Relaxed crystal structures

Sn(SeO3)2 (P21/c), relaxed in r2SCAN:
{"group": "P2_1/c", "cell": {"a": 4.809, "b": 8.595, "c": 7.032, "beta": 111.4}, "sites": [["Sn", "2a", 0, 0, 0], ["Se", "4e", 0.3615, 0.1506, 0.6878], ["O", "4e", 0.0825, 0.0642, 0.7429], ["O", "4e", 0.2779, 0.1571, 0.198], ["O", "4e", 0.3496, 0.6536, 0.5798]]}

CdTa2O6 (P-31m), relaxed in r2SCAN:
{"group": "P-31m", "cell": {"a": 5.272, "c": 4.767}, "sites": [["Cd", "1a", 0, 0, 0], ["Ta", "2d", "1/3", "2/3", 0.5], ["O", "6k", 0.3661, 0, 0.2767]]}

HgTa2O6 (P-31m), relaxed in r2SCAN:
{"group": "P-31m", "cell": {"a": 5.305, "c": 4.851}, "sites": [["Hg", "1a", 0, 0, 0], ["Ta", "2d", "1/3", "2/3", 0.5], ["O", "6k", 0.3718, 0, 0.2798]]}

Lu2WO6 (P-31c), relaxed in r2SCAN:
{"group": "P-31c", "cell": {"a": 5.377, "c": 9.266}, "sites": [["Lu", "2b", 0, 0, 0], ["Lu", "2c", "1/3", "2/3", 0.25], ["W", "2d", "2/3", "1/3", 0.25], ["O", "12i", 0.3665, 0.0389, 0.1344]]}

Lu2WO6 (P312), relaxed in r2SCAN:
{"group": "P312", "cell": {"a": 5.359, "c": 4.676}, "sites": [["Lu", "1a", 0, 0, 0], ["Lu", "1d", "1/3", "2/3", 0.5], ["W", "1f", "2/3", "1/3", 0.5], ["O", "6l", 0.3654, 0.0373, 0.2704]]}

Lu2TeO6 (P-31c), relaxed in r2SCAN:
{"group": "P-31c", "cell": {"a": 5.415, "c": 9.237}, "sites": [["Lu", "2b", 0, 0, 0], ["Lu", "2c", "1/3", "2/3", 0.25], ["Te", "2d", "2/3", "1/3", 0.25], ["O", "12i", 0.3682, 0.0391, 0.1334]]}

YbTa2O6 (P-31m), relaxed in r2SCAN:
{"group": "P-31m", "cell": {"a": 5.264, "c": 4.912}, "sites": [["Yb", "1a", 0, 0, 0], ["Ta", "2d", "1/3", "2/3", 0.5], ["O", "6k", 0.3643, 0, 0.2801]]}

PbTa2O6 (P63/mcm), relaxed in r2SCAN:
{"group": "P6_3/mcm", "cell": {"a": 5.318, "c": 10.74}, "sites": [["Pb", "2a", 0, 0, 0.25], ["Ta", "4d", "1/3", "2/3", 0], ["O", "12k", 0.3822, 0, 0.102]]}
